Relaxed structures from a DFT study of interstitial H near the interface of amorphous Al2O3 on amorphous InGaZnO4

They can include metastable forms and reference structures, such as a clean host or a free molecule. Learned potentials proposed many of the starting structures, and made any amorphous part.

A periodic cell (Al52Ga20HIn20O158Zn20, charge -1), relaxed in r2SCAN:
271
Lattice="11 0 0 0 11 0 0 0 25.6374" pbc="T T T"
O 7.597 9.497 0.19
O 0.296 9.924 0.22
Ga 8.303 3.78 0.323
In 2.572 3.954 0.503
O 5.704 7.186 0.632
Zn 7.027 0.274 0.743
Zn 3.576 0.543 0.697
Ga 5.693 5.301 1.085
O 8.965 5.359 1.089
In 3.577 7.522 1.089
O 1.393 7.73 1.127
In 9.425 9.097 1.052
O 5.853 3.235 1.167
In 10.955 6.155 1.196
O 3.839 5.396 1.295
O 3.086 2.208 1.639
O 9.09 2.684 1.598
O 3.339 9.809 1.584
O 0.399 0.971 1.732
Zn 10.993 2.897 1.657
Zn 1.461 9.649 1.855
O 0.947 4.477 2.165
O 5.805 0.301 2.335
O 8.757 10.65 2.397
O 9.632 7.565 2.534
Ga 5.775 2.133 2.577
O 6.383 5.549 2.859
Zn 8.436 5.839 2.97
Ga 10.336 0.315 3.075
O 4.273 7.692 3.094
Ga 2.82 2.038 3.44
Zn 8.839 2.896 3.51
O 0.366 9.74 3.487
In 4.249 9.878 3.497
O 1.015 6.721 3.689
O 7.146 2.107 3.811
O 4.569 2.702 3.888
Zn 4.965 4.715 3.991
Ga 1.307 4.876 3.978
Ga 10.705 7.993 3.996
O 2.881 0.366 4.141
In 7.346 10.933 4.122
O 9.364 4.568 4.244
O 1.581 3.007 4.337
Zn 2.837 7.126 4.277
In 6.017 7.32 4.308
O 6.01 9.384 4.443
O 10.071 1.484 4.464
O 3.174 5.197 4.575
O 7.927 6.888 4.986
Zn 1.57 10.214 5.038
O 2.923 8.846 5.126
O 8.748 10.059 5.435
Ga 5.679 2.441 5.506
O 6.15 4.242 5.538
Zn 0.096 2.964 5.656
O 10.645 8.143 5.802
O 6.508 0.884 5.911
O 0.821 4.92 5.898
In 8.278 4.976 5.969
O 5.035 6.824 6.137
In 2.761 4.103 6.428
In 9.726 0.559 6.459
O 4.098 2.372 6.593
In 8.622 8.247 6.584
O 0.787 10.767 6.732
Zn 0.245 6.528 6.767
In 3.836 8.292 6.939
O 9.678 2.663 7.015
Zn 2.688 0.943 7.087
O 1.461 2.549 7.174
O 4.1 10.41 7.336
Zn 5.636 5.395 7.373
O 9.365 6.313 7.402
O 1.709 7.659 7.629
In 6.282 10.849 7.667
O 7.393 4.439 7.808
O 6.983 8.85 7.794
Ga 0.747 9.269 7.855
O 8.373 0.438 8.116
O 3.977 4.532 8.11
In 8.051 2.566 8.515
Ga 4.357 2.704 8.549
O 6.023 1.87 8.636
O 10.065 9.041 8.651
In 0.195 3.07 8.775
Zn 8.501 5.53 9.034
O 3.243 1.203 9.117
O 4.149 8.311 9.051
Ga 3.779 10.21 9.233
O 5.916 6.103 9.292
O 1.869 9.786 9.312
Zn 2.227 7.602 9.593
In 6.283 8.143 9.633
O 10.812 1.208 9.68
O 9.409 3.835 9.665
O 5.551 10.425 9.946
Zn 1.536 0.551 10.047
O 1.674 3.856 10.023
In 9.26 10.882 9.959
Ga 9.966 7.895 10.17
Ga 4.641 5.254 10.281
O 8.296 7.051 10.282
O 4.543 3.375 10.413
O 0.486 6.933 10.441
Zn 6.048 1.394 10.573
O 8.007 1.518 10.605
O 3.166 6.368 10.798
Ga 2.865 2.944 11.18
O 9.743 9.366 11.346
In 1.19 5.276 11.585
O 3.299 9.297 11.612
O 2.173 1.324 11.689
In 9.226 2.821 11.675
O 5.401 5.895 12.038
Zn 7.516 6.225 11.973
Ga 4.21 7.45 11.983
O 5.824 8.484 12.042
Zn 4.995 10.307 12.032
O 5.189 1.187 12.286
O 10.968 3.635 12.303
O 8.121 4.481 12.423
O 2.821 4.157 12.552
O 10.143 1.011 12.825
Ga 0.957 1.235 13.035
Ga 2.129 9.095 13.003
Ga 9.715 8.943 13.137
O 8.252 7.738 13.281
Zn 4.404 4.732 13.365
O 0.495 8.259 13.386
O 3.253 7.611 13.56
Ga 5.95 1.923 13.742
O 0.661 5.583 13.67
O 7.794 2.115 13.842
Ga 6.639 8.457 13.79
O 1.687 10.674 13.883
O 5.886 3.748 14.058
Al 0.101 3.962 14.079
Al 7.764 3.99 14.073
O 6.182 10.176 14.192
O 1.01 2.449 14.372
Al 0.677 6.984 14.637
O 9.547 9.908 14.683
In 9.357 1.049 14.821
O 9.467 3.781 14.863
H 4.157 9.781 14.883
O 7.473 5.532 15.05
O 4.132 5.68 15.283
O 5.726 7.585 15.27
O 3.408 9.361 15.339
Al 3.712 7.479 15.354
O 5.353 1.412 15.468
O 10.255 7.22 15.63
Al 1.983 10.454 15.632
O 2.021 6.834 15.739
Al 5.832 5.664 15.821
Al 6.276 10.928 15.778
O 3.102 3.394 15.854
Al 8.681 6.466 16.009
Al 1.446 2.517 16.111
O 0.708 4.264 16.075
Al 2.474 5.055 16.065
Al 9.881 8.946 16.162
O 7.912 0.297 16.296
O 2.28 0.982 16.333
Al 4.621 2.75 16.446
O 8.217 8.197 16.38
O 0.593 9.602 16.355
O 10.571 1.871 16.524
Al 9.834 3.572 16.682
O 5.748 4.1 16.799
O 5.603 9.729 16.871
Al 6.555 8.179 16.971
O 8.957 5.153 17.196
O 8.09 2.826 17.261
O 3.984 7.644 17.325
O 6.652 6.355 17.393
Al 7.295 4.355 17.627
Al 7.93 1.179 17.825
O 2.542 5.219 17.843
O 2.788 10.175 17.788
Al 4.233 9.292 17.883
O 4.309 1.941 17.971
O 1.576 2.584 18.076
Al 1.058 9.589 18.094
Al 2.667 1.051 18.187
Al 2.758 6.868 18.366
O 10.349 3.522 18.506
O 10.197 9.104 18.47
Al 10.91 1.796 18.643
Al 1.183 4.31 18.645
O 1.399 7.949 18.579
O 6.507 0.541 18.659
O 6.787 8.474 18.746
O 0.883 0.209 18.827
O 9.348 0.834 18.799
O 0.146 5.753 18.878
Al 9.487 5.048 19.221
Al 7.234 6.765 19.177
O 7.503 4.745 19.345
O 8.975 6.838 19.344
Al 10.72 7.436 19.268
Al 5.14 1.508 19.503
Al 9.507 10.295 19.646
O 4.591 9.329 19.66
Al 6.41 9.954 19.811
O 3.351 0.889 19.933
O 3.483 6.735 19.971
O 0.473 1.922 20.449
O 1.895 4.253 20.35
O 5.969 6.375 20.366
O 6.021 2.796 20.465
O 8.027 10.166 20.515
Al 1.005 0.206 20.721
Al 6.173 4.613 20.806
Al 4.878 7.754 20.776
O 2.084 9.753 20.838
O 5.595 0.341 20.889
O 9.802 4.707 20.947
O 0.133 7.481 20.993
Al 3.779 10.452 20.977
Al 2.971 5.472 21.082
O 10.482 10.351 21.068
Al 1.315 3.007 21.487
O 6.241 8.767 21.472
O 4.395 4.556 21.633
Al 6.625 1.651 21.84
Al 0.078 5.791 21.825
Al 1.683 8.182 21.78
O 3.638 8.277 22.013
O 1.849 6.294 22.166
Al 7.617 9.619 22.152
O 8.288 2.342 22.255
O 7.21 4.858 22.305
Al 8.893 4.204 22.399
O 1.028 0.47 22.529
O 2.708 2.461 22.502
O 0.466 3.995 22.647
O 3.89 10.94 22.773
Al 4.161 3.366 22.929
Al 10.631 10.247 22.874
O 7 0.101 23.01
O 9.089 9.084 22.99
O 5.629 2.4 23.13
O 9.793 5.956 23.079
Al 2.491 0.863 23.319
O 0.789 8.864 23.27
O 5.038 6.443 23.542
Al 4.161 7.913 23.644
Al 6.59 5.767 23.711
Al 9.29 7.47 23.774
Al 5.37 10.834 23.771
Al 8.734 1.746 23.886
O 10.023 0.545 24.172
O 9.331 3.561 24.197
O 7.587 7.178 24.184
Al 0.115 3.953 24.344
O 5.373 9.124 24.252
O 4.07 3.481 24.686
O 2.838 8.041 24.76
O 2.169 0.551 24.974
Al 5.727 2.643 25.032
Al 1.057 8.398 25.018
O 6.702 4.615 25.088
O 5.214 0.822 25.238
O 7.523 1.962 25.18
O 0.998 5.175 25.215
O 10.282 7.672 25.224
Al 6.575 8.235 25.21
O 0.596 2.588 25.342
Al 0.463 0.755 25.512

A periodic cell (Al52Ga20HIn20O158Zn20, charge -2, net moment 1 μB), relaxed in r2SCAN:
271
Lattice="11 0 0 0 11 0 0 0 25.6374" pbc="T T T"
O 7.592 9.481 0.198
O 0.302 9.916 0.223
Ga 8.312 3.763 0.317
In 2.576 3.941 0.494
Zn 6.988 0.254 0.706
Zn 3.58 0.535 0.695
O 5.725 7.179 0.657
In 9.428 9.088 1.043
Ga 5.698 5.288 1.082
O 8.976 5.337 1.097
In 3.59 7.511 1.071
O 1.402 7.719 1.122
O 5.844 3.215 1.169
In 10.963 6.141 1.189
O 3.843 5.386 1.287
O 3.088 2.199 1.639
O 9.099 2.664 1.592
Zn 0 2.883 1.647
O 3.358 9.794 1.576
O 0.412 0.96 1.731
Zn 1.48 9.641 1.842
O 0.955 4.457 2.163
O 5.814 0.281 2.33
O 8.789 10.618 2.415
O 9.646 7.546 2.52
Ga 5.803 2.112 2.58
O 6.391 5.522 2.859
Zn 8.448 5.818 2.973
Ga 10.364 0.293 3.081
O 4.296 7.675 3.077
Ga 2.835 2.017 3.438
Zn 8.869 2.87 3.506
O 0.395 9.719 3.478
In 4.271 9.858 3.487
O 1.042 6.694 3.666
O 7.184 2.073 3.795
O 4.59 2.664 3.893
Zn 4.987 4.681 3.994
Ga 1.324 4.851 3.974
Ga 10.736 7.968 3.964
O 2.892 0.338 4.122
In 7.375 10.915 4.113
O 9.386 4.543 4.242
O 1.599 2.983 4.343
Zn 2.867 7.089 4.253
In 6.031 7.298 4.294
O 6.037 9.364 4.428
O 10.103 1.461 4.472
O 3.192 5.161 4.561
O 7.94 6.854 4.964
Zn 1.595 10.178 5.034
O 2.94 8.81 5.096
O 8.773 10.057 5.442
Ga 5.664 2.412 5.534
O 6.17 4.203 5.531
Zn 0.115 2.954 5.67
O 10.653 8.111 5.759
O 6.521 0.862 5.898
O 0.845 4.914 5.893
In 8.301 4.95 5.965
O 5.026 6.789 6.103
In 2.777 4.071 6.426
In 9.763 0.545 6.477
O 4.101 2.341 6.608
In 8.658 8.222 6.559
O 0.824 10.748 6.72
Zn 0.274 6.53 6.758
In 3.843 8.267 6.918
O 9.678 2.654 7
Zn 2.7 0.928 7.098
O 1.468 2.542 7.184
O 4.102 10.378 7.27
Zn 5.646 5.38 7.368
O 9.393 6.291 7.383
O 1.712 7.68 7.613
In 6.329 10.782 7.621
O 7.003 8.764 7.723
O 7.409 4.434 7.79
Ga 0.793 9.303 7.905
O 8.395 0.407 8.098
O 3.993 4.507 8.077
In 8.054 2.554 8.503
O 6.038 1.873 8.642
Ga 4.365 2.69 8.615
O 10.083 9.055 8.608
In 0.201 3.056 8.804
Zn 8.51 5.523 9.026
O 4.164 8.303 9.013
O 3.3 1.127 9.098
Ga 3.855 10.196 9.186
O 5.912 6.092 9.257
O 1.928 9.752 9.36
O 10.95 1.086 9.46
Zn 2.221 7.609 9.588
In 6.282 8.131 9.615
O 9.402 3.829 9.654
O 5.705 10.324 9.718
In 9.35 10.921 9.946
O 1.605 3.938 10.024
Zn 1.641 0.528 10.117
Ga 9.934 7.925 10.133
O 8.274 7.086 10.21
Ga 4.62 5.277 10.274
O 4.422 3.414 10.424
O 0.43 6.942 10.372
Zn 6.155 1.161 10.504
O 8.092 1.518 10.517
O 3.176 6.421 10.731
Ga 2.768 3.087 11.273
O 9.773 9.394 11.3
In 1.007 5.351 11.613
O 2.108 1.438 11.702
In 9.106 2.865 11.736
O 3.383 9.319 11.824
Zn 7.454 6.302 11.949
O 5.375 5.841 11.987
Ga 4.21 7.446 11.972
O 5.899 8.392 11.971
O 5.438 1.017 12.186
O 10.912 3.62 12.291
O 8.146 4.606 12.416
Zn 5.025 10.23 12.413
O 2.629 4.381 12.554
O 10.041 1.08 12.77
Ga 0.872 1.252 13.043
Ga 9.786 8.97 13.105
O 8.319 7.766 13.191
H 4.177 2.78 13.278
Ga 2.283 9.077 13.317
Zn 4.27 4.789 13.393
O 3.248 7.339 13.512
O 0.521 8.271 13.457
Ga 5.64 2.21 13.616
O 7.583 2.279 13.678
O 0.349 5.631 13.673
Ga 6.71 8.39 13.796
O 1.521 10.733 13.874
Al 0.047 3.954 14.086
Al 7.785 4.105 14.073
O 6.242 10.116 14.108
O 5.951 4.164 14.248
O 0.988 2.476 14.362
O 9.482 9.997 14.584
In 9.161 1.164 14.725
Al 0.572 6.976 14.699
O 9.424 3.607 14.864
O 7.652 5.618 15.097
O 3.086 9.21 15.124
O 5.749 7.513 15.209
Al 3.634 7.47 15.322
O 5.338 1.495 15.394
O 4.083 5.676 15.363
Al 5.859 5.49 15.568
Al 1.918 10.442 15.609
Al 6.173 10.953 15.648
O 1.946 6.756 15.739
O 10.197 7.296 15.736
O 3.07 3.382 15.887
Al 1.414 2.499 16.107
O 0.66 4.252 16.074
Al 2.46 5.039 16.094
Al 9.806 9.045 16.052
O 7.813 0.367 16.212
Al 8.628 6.558 16.226
O 2.254 0.969 16.328
O 8.158 8.345 16.377
O 0.458 9.703 16.388
Al 4.609 2.761 16.455
O 10.566 1.86 16.57
Al 9.837 3.551 16.708
O 5.732 4.12 16.849
O 5.531 9.748 16.782
Al 6.474 8.174 16.909
O 8.08 2.844 17.283
O 9.015 5.135 17.258
O 3.982 7.659 17.302
O 6.818 6.376 17.373
Al 7.291 4.393 17.628
Al 7.897 1.178 17.782
Al 4.205 9.312 17.848
O 2.744 10.161 17.764
O 2.514 5.211 17.869
O 4.303 1.915 17.959
O 1.574 2.575 18.087
Al 0.996 9.588 18.089
Al 2.646 1.039 18.164
Al 2.747 6.873 18.335
O 10.36 3.514 18.543
Al 10.894 1.778 18.603
O 1.388 7.946 18.565
O 10.212 9.104 18.603
O 6.494 0.53 18.657
Al 1.172 4.291 18.672
O 6.711 8.487 18.713
O 9.312 0.82 18.775
O 0.868 0.204 18.851
O 0.155 5.747 18.965
Al 9.482 5.043 19.22
Al 7.231 6.799 19.158
O 8.969 6.846 19.344
Al 10.718 7.447 19.293
O 7.493 4.742 19.363
Al 5.126 1.508 19.491
O 4.56 9.349 19.648
Al 9.492 10.315 19.672
Al 6.39 9.967 19.782
O 3.338 0.892 19.927
O 3.477 6.738 19.949
O 1.916 4.229 20.363
O 5.967 6.389 20.354
O 0.457 1.921 20.46
O 6.002 2.797 20.468
O 7.999 10.15 20.511
Al 0.981 0.213 20.729
Al 4.861 7.765 20.736
Al 6.184 4.623 20.781
O 5.584 0.347 20.892
O 2.065 9.759 20.866
O 9.779 4.709 20.96
O 0.112 7.494 21.028
Al 3.759 10.462 20.959
Al 2.972 5.474 21.063
O 10.442 10.399 21.111
Al 1.318 2.992 21.487
O 6.211 8.765 21.48
O 4.401 4.575 21.641
Al 6.611 1.652 21.826
Al 0.069 5.784 21.81
Al 1.673 8.177 21.782
O 3.628 8.245 22.007
Al 7.601 9.607 22.142
O 1.841 6.283 22.153
O 8.277 2.335 22.257
O 7.202 4.852 22.309
Al 8.882 4.19 22.398
O 2.716 2.454 22.51
O 1.02 0.474 22.553
O 0.464 3.981 22.644
O 3.884 10.924 22.771
Al 4.164 3.371 22.919
Al 10.622 10.248 22.888
O 7.001 0.095 23.013
O 9.072 9.075 22.999
O 5.628 2.395 23.132
O 9.806 5.939 23.1
Al 2.493 0.857 23.32
O 0.781 8.863 23.282
O 5.037 6.431 23.607
Al 4.161 7.904 23.632
Al 6.591 5.753 23.715
Al 9.294 7.46 23.768
Al 5.367 10.82 23.753
Al 8.719 1.726 23.88
O 10.011 0.534 24.194
O 9.327 3.543 24.202
O 7.593 7.159 24.192
Al 0.112 3.947 24.335
O 5.372 9.114 24.255
O 4.074 3.476 24.684
O 2.841 8.039 24.755
O 2.174 0.546 24.98
Al 5.724 2.635 25.027
Al 1.059 8.39 25.015
O 6.709 4.601 25.098
O 5.212 0.807 25.229
O 7.516 1.95 25.182
O 1.002 5.163 25.215
O 10.282 7.664 25.228
Al 6.575 8.216 25.205
O 0.6 2.582 25.338
Al 0.465 0.748 25.507

A periodic cell (Al52Ga20HIn20O158Zn20, charge +1), relaxed in r2SCAN:
271
Lattice="11 0 0 0 11 0 0 0 25.6374" pbc="T T T"
O 7.584 9.491 0.229
O 0.279 9.921 0.242
Ga 8.284 3.743 0.333
In 2.57 3.947 0.516
Zn 6.923 0.257 0.657
Zn 3.559 0.533 0.678
O 5.705 7.187 0.652
Ga 5.695 5.303 1.093
O 8.979 5.315 1.09
In 3.578 7.513 1.078
O 1.393 7.719 1.121
In 9.416 9.089 1.084
O 5.87 3.219 1.183
In 10.957 6.138 1.167
O 3.842 5.387 1.323
O 3.097 2.193 1.635
O 9.065 2.642 1.62
O 3.361 9.793 1.575
Zn 10.969 2.881 1.656
O 0.409 0.962 1.76
Zn 1.485 9.641 1.835
O 0.935 4.452 2.172
O 5.815 0.275 2.312
O 9.672 7.516 2.536
O 8.834 10.559 2.537
Ga 5.821 2.093 2.576
O 6.411 5.545 2.873
Zn 8.466 5.785 2.955
Ga 10.41 0.283 3.139
O 4.336 7.692 3.085
Ga 2.873 1.998 3.431
Zn 8.867 2.824 3.535
O 0.442 9.7 3.499
In 4.33 9.869 3.46
O 1.105 6.691 3.687
O 7.167 2.04 3.847
O 4.62 2.662 3.894
Zn 5.016 4.673 3.987
Ga 1.362 4.845 3.963
Ga 10.781 7.944 3.963
O 2.948 0.33 4.14
O 9.356 4.517 4.247
In 7.457 10.902 4.217
O 1.652 2.974 4.346
Zn 2.921 7.1 4.28
In 6.075 7.319 4.299
O 6.08 9.386 4.449
O 10.109 1.429 4.543
O 3.228 5.161 4.567
O 7.963 6.886 5.023
Zn 1.655 10.148 5.02
O 3.021 8.811 5.142
Ga 5.743 2.379 5.508
O 6.186 4.196 5.546
Zn 0.13 2.885 5.641
O 8.816 10.062 5.606
O 10.71 8.079 5.759
O 0.853 4.853 5.877
O 6.649 0.884 6.009
In 8.295 4.968 5.956
O 5.086 6.78 6.112
In 2.803 4.009 6.36
O 4.144 2.291 6.569
In 8.737 8.209 6.647
In 9.833 0.487 6.677
Zn 0.321 6.483 6.718
O 0.909 10.703 6.729
In 3.935 8.253 6.949
Zn 2.756 0.862 7.08
O 9.741 2.589 7.068
O 1.518 2.492 7.163
Zn 5.66 5.326 7.337
O 9.441 6.228 7.373
O 4.199 10.345 7.357
O 1.813 7.595 7.587
In 6.392 10.793 7.731
O 7.452 4.383 7.793
O 7.033 8.773 7.798
Ga 0.857 9.201 7.838
O 3.991 4.466 8.057
O 8.447 0.366 8.326
In 8.075 2.521 8.519
Ga 4.37 2.654 8.526
O 10.148 8.871 8.456
O 6.043 1.853 8.626
In 0.261 3.023 8.756
Zn 8.558 5.477 8.998
O 3.31 1.122 9.099
O 4.216 8.254 9.08
O 5.931 6.049 9.225
O 1.949 9.69 9.329
Ga 3.869 10.144 9.256
O 10.944 1.043 9.375
Zn 2.24 7.523 9.562
In 6.33 8.078 9.629
O 9.496 3.813 9.664
O 5.66 10.374 9.918
Zn 1.629 0.486 10.022
O 1.66 3.862 10.05
Ga 9.986 7.856 10.019
Ga 4.66 5.222 10.232
O 8.311 7.016 10.189
In 9.356 0.107 10.307
O 4.512 3.35 10.396
O 0.471 6.856 10.358
Zn 6.008 1.365 10.539
O 7.942 1.69 10.609
O 3.179 6.314 10.755
Ga 2.859 2.967 11.211
O 9.716 9.274 11.21
In 1.199 5.277 11.604
O 2.16 1.343 11.655
In 9.208 2.949 11.667
O 3.429 9.315 11.735
O 5.442 5.847 11.948
Zn 7.522 6.269 11.924
Ga 4.238 7.444 11.917
O 5.93 8.394 11.961
Zn 5.114 10.263 12.184
O 10.024 0.846 12.305
O 5.237 1.175 12.273
O 0.096 3.379 12.368
O 8.271 4.611 12.472
O 2.802 4.139 12.633
Ga 0.774 1.22 12.837
Ga 9.808 8.847 12.998
O 8.326 7.684 13.212
Ga 2.307 9.124 13.219
Zn 4.445 4.793 13.346
O 0.567 8.242 13.336
O 3.262 7.357 13.444
O 0.324 5.564 13.523
Ga 6.064 1.966 13.652
O 7.926 2.193 13.741
Ga 6.723 8.401 13.754
O 1.51 10.75 13.781
O 5.974 3.772 13.978
O 6.383 10.174 14.032
Al 0.006 3.903 14.105
Al 7.797 4.095 14.084
O 0.254 2.01 14.45
Al 0.627 6.922 14.527
O 9.508 9.882 14.491
In 9.335 0.952 14.657
O 9.415 3.89 15.016
O 7.456 5.613 15.042
O 3.078 9.239 15.042
H 3.006 2.576 15.16
O 5.753 7.62 15.224
O 4.162 5.7 15.268
Al 3.611 7.51 15.254
O 5.497 1.408 15.378
O 3.483 3.35 15.49
Al 1.928 10.478 15.534
O 1.968 6.676 15.594
O 10.252 7.231 15.586
Al 6.293 10.856 15.648
O 1.02 4.039 15.655
Al 5.834 5.778 15.821
Al 2.562 4.973 15.918
Al 8.696 6.473 16.007
Al 9.843 8.972 15.995
O 2.209 1.111 16.149
O 7.922 0.28 16.238
Al 0.945 2.306 16.152
O 8.216 8.222 16.345
O 0.436 9.766 16.322
Al 4.865 2.715 16.406
O 10.311 1.871 16.72
Al 9.474 3.484 16.814
O 5.734 4.189 16.776
O 5.545 9.734 16.77
Al 6.547 8.224 16.95
O 8.852 5.168 17.245
O 3.89 7.681 17.214
O 7.87 2.832 17.372
O 6.601 6.412 17.422
O 2.723 10.267 17.587
Al 7.179 4.455 17.723
O 2.495 5.159 17.709
Al 7.88 1.121 17.808
Al 4.149 9.329 17.782
O 4.293 1.987 17.879
O 1.469 2.603 17.989
Al 0.968 9.642 18.034
Al 2.628 1.115 18.1
Al 2.692 6.845 18.247
O 10.265 3.563 18.518
O 1.375 7.987 18.46
O 6.435 0.521 18.615
Al 1.161 4.321 18.639
O 10.197 9.137 18.555
Al 10.805 1.814 18.715
O 6.768 8.536 18.718
O 0.86 0.256 18.805
O 0.136 5.781 18.835
O 9.257 0.841 18.865
Al 9.46 5.109 19.245
Al 7.209 6.844 19.21
Al 10.72 7.482 19.247
O 8.959 6.884 19.346
O 7.463 4.817 19.411
Al 5.107 1.545 19.455
O 4.512 9.362 19.576
Al 9.448 10.29 19.685
O 3.327 0.938 19.831
Al 6.348 9.983 19.793
O 3.416 6.725 19.869
O 1.885 4.242 20.313
O 5.982 2.831 20.432
O 5.913 6.429 20.363
O 0.436 1.946 20.452
O 7.959 10.176 20.523
Al 0.958 0.216 20.717
Al 4.789 7.79 20.705
Al 6.13 4.66 20.826
O 2.068 9.79 20.823
O 5.533 0.383 20.852
Al 3.748 10.527 20.912
O 9.791 4.743 20.952
Al 2.939 5.495 21.041
O 0.137 7.498 20.969
O 10.438 10.379 21.089
O 6.141 8.818 21.432
Al 1.297 3.022 21.488
O 4.361 4.593 21.627
Al 6.587 1.683 21.82
Al 0.056 5.818 21.836
Al 1.662 8.2 21.773
O 3.582 8.216 21.99
O 1.82 6.284 22.149
Al 7.549 9.62 22.147
O 8.26 2.361 22.245
O 7.186 4.884 22.313
Al 8.872 4.224 22.401
O 0.995 0.493 22.523
O 2.694 2.472 22.492
O 0.441 3.999 22.645
O 3.851 10.941 22.734
Al 4.131 3.402 22.93
Al 10.592 10.261 22.882
O 6.945 0.117 22.984
O 9.034 9.093 22.987
O 5.606 2.442 23.115
O 9.775 5.976 23.088
Al 2.463 0.869 23.309
O 0.755 8.874 23.268
O 5.011 6.425 23.6
Al 4.138 7.898 23.625
Al 6.572 5.77 23.733
Al 5.324 10.828 23.732
Al 9.263 7.488 23.78
Al 8.717 1.754 23.87
O 9.995 0.544 24.183
O 9.315 3.561 24.2
O 7.567 7.181 24.199
O 5.359 9.12 24.234
Al 0.103 3.937 24.345
O 4.051 3.487 24.694
O 2.824 8.055 24.753
O 2.147 0.541 24.967
Al 5.711 2.661 25.02
Al 1.042 8.403 25.013
O 6.689 4.61 25.105
O 5.186 0.824 25.204
O 7.501 1.96 25.167
O 1.002 5.155 25.213
O 10.261 7.68 25.235
Al 6.556 8.239 25.216
O 0.572 2.576 25.356
Al 0.445 0.748 25.523
